Relaxed structures: P63/mmc AuSn(10-11) on P4/mmm BaNb4O6(001)

3 cells of AuSn(10-11) on 5 of BaNb4O6(001), with [01-1-1] along [120]; the film is strained by +1.7% and −1.8% in the plane and +0.2% along its normal. The learned potential PET-MAD placed the film on the substrate, for up to three pairs of terminations. DFT then relaxed up to 6 Å on each side of the interface, with the rest of the substrate held and the rest of the film rigid, and the same atoms of each slab alone.

The interface (24 Au, 10 Ba, 40 Nb, 60 O and 24 Sn atoms), relaxed in r2SCAN+rVV10:
158
Lattice="4.1809 8.3617 0 -8.3617 4.1809 0 0 0 40.96" pbc="T T F"
O 0 2.088 6.728
O -6.273 4.181 6.725
O -2.092 4.181 6.725
O 2.089 4.181 6.725
O -4.181 6.269 6.728
O 0 6.269 6.728
O -2.092 8.362 6.725
O 2.089 8.362 6.725
O -4.181 10.45 6.728
O 0 10.45 6.728
Nb -2.084 2.096 6.847
Nb -6.265 6.277 6.847
Nb -2.084 6.277 6.847
Nb 2.097 6.277 6.847
Nb -2.084 10.458 6.847
Nb 0.002 2.088 8.781
Nb -6.268 4.172 8.782
Nb -2.087 4.172 8.782
Nb -4.179 6.269 8.781
Nb 0.002 6.269 8.781
Nb -6.268 8.353 8.782
Nb -2.087 8.353 8.782
Nb 2.094 8.353 8.782
Nb -4.179 10.45 8.781
Nb 0.002 10.45 8.781
O -4.178 4.178 8.886
O 0.003 4.178 8.886
O -4.178 8.359 8.886
O 0.003 8.359 8.886
O -4.178 12.54 8.886
Nb -2.089 2.09 10.868
O 0 2.087 10.939
O -6.27 4.18 10.94
O -2.089 4.18 10.94
Nb -6.27 6.271 10.868
O -4.181 6.268 10.939
Nb -2.089 6.271 10.868
O 0 6.268 10.939
Nb 2.092 6.271 10.868
O -6.27 8.361 10.94
O -2.089 8.361 10.94
O 2.091 8.361 10.94
O -4.181 10.448 10.939
O 0 10.448 10.939
Nb -2.089 10.452 10.868
Ba 0 0 12.916
O -2.09 2.09 12.916
Ba -4.181 4.181 12.916
Ba 0 4.181 12.916
O -6.271 6.271 12.916
O -2.09 6.271 12.916
O 2.09 6.271 12.916
Ba -4.181 8.362 12.916
Ba 0 8.362 12.916
O -2.09 10.452 12.916
O -4.181 2.09 14.902
O 0 2.09 14.902
O -6.271 4.181 14.902
O -2.09 4.181 14.902
O 2.09 4.181 14.902
O -4.181 6.271 14.902
O 0 6.271 14.902
O -2.09 8.362 14.902
O 2.09 8.362 14.902
O -4.181 10.452 14.902
Nb -2.09 2.09 14.994
Nb -6.271 6.271 14.994
Nb -2.09 6.271 14.994
Nb 2.09 6.271 14.994
Nb -2.09 10.452 14.994
O 0 0.001 17.023
Nb -4.178 2.09 17.009
Nb -0.004 2.092 17.014
Nb -6.271 4.18 17.008
O -4.181 4.181 17.019
Nb -2.091 4.183 17.016
O -0.001 4.182 17.022
Nb 2.089 4.183 17.009
Nb -4.179 6.271 17.01
Nb -0.003 6.272 17.011
O -4.182 8.363 17.022
Nb -2.091 8.358 17.009
O 0 8.362 17.017
Nb 2.091 8.367 17.012
Nb -4.181 10.453 17.009
Nb -2.085 2.089 19.089
O -0.006 2.094 19.146
O -6.272 4.183 19.125
O -2.087 4.18 19.133
O 2.087 4.185 19.128
Nb -6.279 6.276 19.102
O -4.183 6.269 19.122
Nb -2.096 6.271 19.08
O -0.007 6.279 19.127
Nb 2.086 6.283 19.099
O -2.095 8.361 19.131
O 2.097 8.364 19.133
Nb -2.08 10.445 19.084
O 0.001 10.447 19.108
O -4.178 10.45 19.136
O -6.244 6.279 21.038
O 2.048 6.263 21.038
O -2.018 10.471 21.031
O -2.22 2.077 21.067
O -2.108 6.257 21.055
Ba -4.225 8.335 21.149
Ba -8.272 4.135 21.171
Ba -4.187 4.149 21.165
Ba 0.032 4.296 21.22
Ba 0.004 8.415 21.22
Au -1.449 2.026 23.348
Au -2.63 6.151 23.486
Au -4.162 10.302 23.867
Sn -1.736 11.068 24.371
Sn 0.887 2.587 24.497
Au -5.093 5.295 24.623
Au 1.835 5.18 24.713
Sn -0.362 6.859 24.655
Au 0.461 9.531 24.75
Sn 2.82 8.124 24.947
Sn -2.67 3.848 24.982
Sn -4.083 7.861 25.011
Au -7.265 4.575 26.292
Au -1.713 8.794 26.33
Au -0.29 4.551 26.373
Sn -4.962 5.352 27.664
Sn 2.054 5.372 27.685
Sn 0.636 9.56 27.693
Au -2.556 3.868 27.828
Au -3.92 8.009 27.831
Au 3.029 8.03 27.804
Sn -0.107 2.319 28.094
Sn -1.473 6.521 28.091
Sn -2.884 10.716 28.076
Au -4.678 3.129 29.451
Au -6.072 7.31 29.451
Au 0.896 7.31 29.451
Sn -2.349 3.896 30.862
Sn -3.743 8.076 30.862
Sn 3.225 8.076 30.862
Au 0.07 2.384 31.021
Au -1.324 6.565 31.021
Au -2.718 10.745 31.021
Sn -5.888 5.047 31.186
Sn 1.08 5.047 31.186
Sn -0.314 9.228 31.186
Au -2.166 1.632 32.619
Au -3.56 5.813 32.619
Au -4.953 9.994 32.619
Sn 0.175 2.394 33.955
Au -6 4.983 33.999
Au 0.968 4.983 33.999
Sn -1.219 6.575 33.955
Au -0.425 9.164 33.999
Sn -2.613 10.756 33.955
Sn -3.538 3.495 34.308
Sn -4.931 7.675 34.308
Sn 2.037 7.675 34.308

The strained slab of P63/mmc AuSn(10-11) alone (24 Au and 24 Sn atoms), relaxed in r2SCAN+rVV10:
48
Lattice="4.1809 8.3617 0 -8.3617 4.1809 0 0 0 24" pbc="T T F"
Au -1.32 1.95 6.681
Au -2.714 6.13 6.681
Au -4.107 10.311 6.681
Sn 1.061 2.744 7.396
Sn -0.333 6.925 7.397
Sn -1.726 11.106 7.396
Au -5.08 5.342 7.86
Au 1.888 5.342 7.86
Au 0.495 9.523 7.86
Sn -2.738 3.8 8.042
Sn -4.131 7.981 8.042
Sn 2.837 7.981 8.042
Au -7.304 4.602 9.309
Au -0.336 4.602 9.309
Au -1.729 8.783 9.31
Sn -4.948 5.388 10.731
Sn 2.02 5.388 10.731
Sn 0.627 9.569 10.731
Au -2.517 3.874 10.904
Au -3.911 8.056 10.904
Au 3.057 8.055 10.904
Sn -0.079 2.364 11.052
Sn -1.473 6.545 11.052
Sn -2.867 10.726 11.052
Au -4.71 3.146 12.468
Au -6.104 7.327 12.468
Au 0.865 7.327 12.468
Sn -2.381 3.913 13.879
Sn -3.774 8.093 13.879
Sn 3.194 8.093 13.879
Au 0.038 2.401 14.038
Au -1.356 6.582 14.038
Au -2.749 10.762 14.038
Sn -5.92 5.064 14.203
Sn 1.048 5.064 14.203
Sn -0.345 9.245 14.203
Au -2.198 1.649 15.636
Au -3.591 5.83 15.636
Au -4.985 10.011 15.636
Sn 0.143 2.411 16.972
Au -6.031 5 17.016
Au 0.937 5 17.016
Sn -1.25 6.592 16.972
Au -0.457 9.181 17.016
Sn -2.644 10.773 16.972
Sn -3.57 3.511 17.325
Sn -4.963 7.692 17.325
Sn 2.005 7.692 17.325

The interface (24 Au, 10 Ba, 40 Nb, 60 O and 24 Sn atoms), relaxed in r2SCAN+rVV10:
158
Lattice="4.1809 8.3617 0 -8.3617 4.1809 0 0 0 40.96" pbc="T T F"
O -2.095 2.09 6.684
O -6.276 6.27 6.684
O -2.095 6.27 6.684
O 2.086 6.27 6.684
O -2.095 10.451 6.684
Ba -8.36 4.182 6.792
Ba -4.179 4.182 6.792
Ba 0.002 4.182 6.792
Ba -4.179 8.363 6.792
Ba 0.002 8.363 6.792
O -4.181 2.092 8.63
O 0 2.092 8.63
O -6.273 4.18 8.63
O -2.092 4.18 8.63
O 2.088 4.18 8.63
O -4.181 6.273 8.63
O 0 6.273 8.63
O -2.092 8.361 8.63
O 2.088 8.361 8.63
O -4.181 10.454 8.63
Nb -2.09 2.091 8.724
Nb -6.271 6.272 8.724
Nb -2.09 6.272 8.724
Nb 2.091 6.272 8.724
Nb -2.09 10.453 8.724
O -4.181 4.178 10.738
O -0.001 4.178 10.738
O -4.181 8.359 10.738
O -0.001 8.359 10.738
O 4.18 8.359 10.738
Nb -0.002 2.088 10.763
Nb -6.269 4.183 10.763
Nb -2.089 4.183 10.763
Nb 2.092 4.183 10.763
Nb -4.183 6.269 10.763
Nb -0.002 6.269 10.763
Nb -2.089 8.364 10.763
Nb 2.092 8.364 10.763
Nb -4.183 10.45 10.763
Nb -0.002 10.45 10.763
Nb -2.09 2.09 12.778
Nb -6.271 6.271 12.778
Nb -2.09 6.271 12.778
Nb 2.09 6.271 12.778
Nb -2.09 10.452 12.778
O -4.181 2.09 12.869
O 0 2.09 12.869
O -6.271 4.181 12.869
O -2.09 4.181 12.869
O 2.09 4.181 12.869
O -4.181 6.271 12.869
O 0 6.271 12.869
O -2.09 8.362 12.869
O 2.09 8.362 12.869
O -4.181 10.452 12.869
Ba 0 0 14.856
O -2.09 2.09 14.856
Ba -4.181 4.181 14.856
Ba 0 4.181 14.856
O -6.271 6.271 14.856
O -2.09 6.271 14.856
O 2.09 6.271 14.856
Ba -4.181 8.362 14.856
Ba 0 8.362 14.856
O -2.09 10.452 14.856
O -4.183 2.092 16.844
O 0 2.086 16.826
O -2.095 4.179 16.831
O -4.183 6.268 16.843
O 0.001 6.27 16.825
O -6.271 8.359 16.842
O -2.093 8.361 16.838
O 2.091 8.361 16.83
O -4.181 10.45 16.834
Nb -2.092 2.091 16.932
O -6.272 4.179 16.856
Nb -6.272 6.268 16.935
Nb -2.092 6.274 16.933
Nb 2.09 6.269 16.931
Nb -2.088 10.453 16.935
O 0 0.001 18.924
O -4.185 4.179 18.929
O 0.002 4.181 18.915
O -4.182 8.357 18.926
O -0.003 8.362 18.915
Nb 0.013 2.09 18.96
Nb -6.275 4.188 19.004
Nb -2.092 4.18 18.963
Nb -4.195 6.266 18.984
Nb 0 6.27 18.953
Nb -6.27 8.347 18.981
Nb -2.092 8.363 18.976
Nb 2.088 8.362 18.961
Nb -4.178 10.449 18.968
Nb -0.007 10.453 18.987
Nb -2.103 2.106 21.004
O -0.007 2.095 20.991
O -2.073 4.196 21
O 2.085 4.186 21.032
O -4.155 6.246 21.012
Nb -2.047 6.264 21.024
O 0.018 6.28 21.006
Nb 2.089 6.289 21.002
O -2.089 8.347 21.027
O 2.087 8.393 21.006
O -4.187 10.439 20.999
Nb -2.117 10.419 21.037
O -0.029 10.444 21.023
O -6.284 4.163 21.053
Nb -6.29 6.279 21.069
Sn -4.366 7.01 23.586
Sn 2.846 7.007 23.745
Sn -2.691 2.914 23.75
Sn -6.355 4.451 23.93
Au -1.788 5.997 23.876
Au -2.869 10.202 23.917
Au -0.091 1.986 23.966
Sn 0.59 4.615 23.955
Sn -0.754 8.497 24.029
Au -3.925 4.749 25.319
Au 1.711 8.947 25.291
Au -5.238 8.942 25.368
Sn -0.197 1.383 26.712
Sn -1.59 5.567 26.706
Sn -2.945 9.716 26.729
Au -6.166 4.031 26.836
Au 0.825 4.075 26.866
Au -0.549 8.229 26.9
Sn -3.685 2.516 27.095
Sn -5.098 6.697 27.093
Sn 1.878 6.718 27.105
Au -1.323 3.302 28.491
Au -2.716 7.483 28.491
Au -4.11 11.663 28.491
Sn -5.937 4.082 29.838
Sn 1.031 4.082 29.838
Sn -0.362 8.263 29.838
Au -3.525 2.568 30.052
Au -4.919 6.749 30.052
Au 2.049 6.749 30.052
Sn -1.136 1.041 30.223
Sn -2.53 5.222 30.223
Sn -3.924 9.403 30.223
Au -7.155 5.997 31.579
Au -0.187 5.997 31.579
Au -1.581 10.178 31.579
Sn -3.342 2.61 32.889
Sn -4.736 6.791 32.889
Sn 2.233 6.791 32.889
Au -0.981 1.077 33.143
Au -2.374 5.257 33.143
Au -3.768 9.438 33.143
Sn -7.093 3.689 33.437
Sn -0.125 3.689 33.437
Sn -1.519 7.87 33.437
Au -4.752 4.461 34.312
Au 2.216 4.461 34.312
Au 0.822 8.642 34.312

The strained slab of P63/mmc AuSn(10-11) alone (24 Au and 24 Sn atoms), relaxed in r2SCAN+rVV10:
48
Lattice="4.1809 8.3617 0 -8.3617 4.1809 0 0 0 24" pbc="T T F"
Sn -2.548 2.903 6.585
Sn -3.942 7.083 6.584
Sn 3.026 7.082 6.585
Au -0.101 1.42 7.025
Sn -6.299 3.999 7.045
Sn 0.67 3.999 7.044
Au -1.494 5.6 7.025
Sn -0.726 8.18 7.047
Au -2.889 9.782 7.024
Au -3.942 4.749 8.268
Au -5.335 8.928 8.27
Au 1.633 8.929 8.267
Sn -0.243 1.318 9.788
Sn -1.636 5.499 9.788
Sn -3.029 9.68 9.788
Au -6.144 4.009 9.927
Au 0.823 4.009 9.926
Au -0.568 8.191 9.928
Sn -3.685 2.509 10.055
Sn -5.079 6.689 10.056
Sn 1.89 6.69 10.055
Au -1.358 3.259 11.521
Au -2.752 7.44 11.521
Au -4.145 11.621 11.521
Sn -5.972 4.04 12.868
Sn 0.996 4.04 12.868
Sn -0.398 8.221 12.868
Au -3.561 2.525 13.082
Au -4.954 6.706 13.082
Au 2.014 6.706 13.082
Sn -1.172 0.999 13.252
Sn -2.565 5.179 13.252
Sn -3.959 9.36 13.252
Au -7.191 5.955 14.609
Au -0.222 5.955 14.609
Au -1.616 10.136 14.609
Sn -3.377 2.568 15.919
Sn -4.771 6.749 15.919
Sn 2.197 6.749 15.919
Au -1.016 1.034 16.173
Au -2.41 5.215 16.173
Au -3.803 9.396 16.173
Sn -7.129 3.647 16.467
Sn -0.161 3.647 16.467
Sn -1.554 7.828 16.467
Au -4.787 4.418 17.341
Au 2.181 4.418 17.341
Au 0.787 8.599 17.341

The interface (24 Au, 10 Ba, 40 Nb, 60 O and 24 Sn atoms), relaxed in r2SCAN+rVV10:
158
Lattice="4.1809 8.3617 0 -8.3617 4.1809 0 0 0 40.32" pbc="T T F"
O -2.095 2.09 6.508
O -6.276 6.27 6.508
O -2.095 6.27 6.508
O 2.086 6.27 6.508
O -2.095 10.451 6.508
Ba -8.36 4.182 6.616
Ba -4.179 4.182 6.616
Ba 0.002 4.182 6.616
Ba -4.179 8.363 6.616
Ba 0.002 8.363 6.616
O -4.181 2.092 8.454
Nb -2.09 2.091 8.548
O 0 2.092 8.454
O -6.273 4.18 8.454
O -2.092 4.18 8.454
O 2.088 4.18 8.454
Nb -6.271 6.272 8.548
O -4.181 6.273 8.454
Nb -2.09 6.272 8.548
O 0 6.273 8.454
Nb 2.091 6.272 8.548
O -2.092 8.361 8.454
O 2.088 8.361 8.454
O -4.181 10.454 8.454
Nb -2.09 10.453 8.548
Nb -0.002 2.088 10.587
Nb -6.269 4.183 10.587
O -4.181 4.178 10.562
Nb -2.089 4.183 10.587
O -0.001 4.178 10.562
Nb 2.092 4.183 10.587
Nb -4.183 6.269 10.587
Nb -0.002 6.269 10.587
O -4.181 8.359 10.562
Nb -2.089 8.364 10.587
O -0.001 8.359 10.562
Nb 2.092 8.364 10.587
O 4.18 8.359 10.562
Nb -4.183 10.45 10.587
Nb -0.002 10.45 10.587
Nb -2.09 2.09 12.602
Nb -6.271 6.271 12.602
Nb -2.09 6.271 12.602
Nb 2.09 6.271 12.602
Nb -2.09 10.452 12.602
O -4.181 2.09 12.693
O 0 2.09 12.693
O -6.271 4.181 12.693
O -2.09 4.181 12.693
O 2.09 4.181 12.693
O -4.181 6.271 12.693
O 0 6.271 12.693
O -2.09 8.362 12.693
O 2.09 8.362 12.693
O -4.181 10.452 12.693
Ba 0 0 14.68
O -2.09 2.09 14.68
Ba -4.181 4.181 14.68
Ba 0 4.181 14.68
O -6.271 6.271 14.68
O -2.09 6.271 14.68
O 2.09 6.271 14.68
Ba -4.181 8.362 14.68
Ba 0 8.362 14.68
O -2.09 10.452 14.68
O 0 2.091 16.644
O -0.001 6.272 16.65
O -4.183 2.092 16.679
O -6.267 4.179 16.661
O -2.098 4.18 16.673
O -4.18 6.271 16.667
O -6.269 8.361 16.66
O -2.093 8.362 16.667
O 2.085 8.363 16.663
O -4.181 10.452 16.656
Nb -2.098 2.094 16.757
Nb -6.266 6.272 16.756
Nb -2.096 6.27 16.759
Nb 2.093 6.272 16.753
Nb -2.091 10.452 16.761
O -0.004 0.003 18.733
O -0.002 4.18 18.733
O -4.183 8.362 18.744
O -0.004 8.366 18.746
Nb -4.184 2.092 18.819
Nb 0.003 2.093 18.764
Nb -6.274 4.186 18.799
O -4.181 4.181 18.759
Nb -2.091 4.185 18.82
Nb -4.176 6.269 18.81
Nb -0.009 6.269 18.782
Nb -6.271 8.358 18.795
Nb -2.093 8.36 18.808
Nb 2.084 8.37 18.798
Nb -4.187 10.456 18.789
O -0.01 2.086 20.79
O -6.271 4.201 20.841
O 2.084 4.193 20.844
Nb -6.253 6.288 20.849
O 0.009 6.267 20.802
Nb 2.095 6.263 20.831
O 2.094 8.36 20.843
O -4.189 10.46 20.834
Nb -2.135 10.453 20.838
O -4.203 2.116 20.872
Nb -2.085 2.06 20.863
O -2.09 4.172 20.866
O -4.174 6.283 20.853
Nb -2.075 6.271 20.856
O -2.101 8.365 20.852
Au 0.243 2.239 23.216
Sn -4.109 3.142 23.261
Au -1.076 6.279 23.538
Au -2.347 10.676 23.628
Sn 1.365 7.147 23.7
Au -2.222 1.4 24.046
Sn -5.742 7.16 23.984
Au -3.555 5.533 24.342
Au -4.856 9.751 24.287
Sn -2.59 8.19 24.598
Sn -8.243 4.126 24.665
Sn -1.213 3.914 24.792
Au -0.136 9.13 25.73
Au 1.24 4.961 25.781
Au -5.741 4.917 25.872
Sn -2.023 1.516 27.141
Sn -3.323 5.686 27.213
Sn -4.736 9.882 27.209
Au -7.923 4.228 27.45
Au -2.286 8.36 27.402
Au -0.863 4.163 27.532
Sn -6.844 6.877 27.58
Sn 0.108 6.854 27.574
Sn -1.297 11.021 27.552
Au -3.125 3.455 28.963
Au -4.519 7.636 28.963
Au 2.45 7.636 28.963
Sn -7.764 4.221 30.374
Sn -0.796 4.221 30.374
Sn -2.189 8.402 30.374
Au -5.345 2.709 30.532
Au -6.739 6.89 30.532
Au 0.229 6.89 30.532
Sn -4.335 5.373 30.697
Sn 2.634 5.373 30.697
Sn 1.24 9.554 30.697
Au -0.613 1.958 32.13
Au -2.006 6.139 32.13
Au -3.4 10.32 32.13
Sn -5.24 2.72 33.466
Au -4.446 5.309 33.511
Au 2.522 5.309 33.511
Sn -6.634 6.9 33.466
Sn 0.334 6.9 33.466
Au 1.128 9.49 33.511
Sn -1.985 3.82 33.819
Sn -3.378 8.001 33.819
Sn 3.59 8.001 33.819
